Relaxed crystal structures

Cs2MgSiO4 (Cmc21), relaxed in r2SCAN+U:
{"group": "Cmc2_1", "cell": {"a": 5.875, "b": 12.476, "c": 8.199}, "sites": [["Cs", "4a", 0, 0.0815, 0], ["Cs", "4a", 0, 0.4108, 0.8589], ["Mg", "4a", 0, 0.2082, 0.5799], ["Si", "4a", 0, 0.2972, 0.2952], ["O", "4a", 0, 0.1683, 0.3443], ["O", "4a", 0, 0.3538, 0.4777], ["O", "8b", 0.2274, 0.3308, 0.193]]}
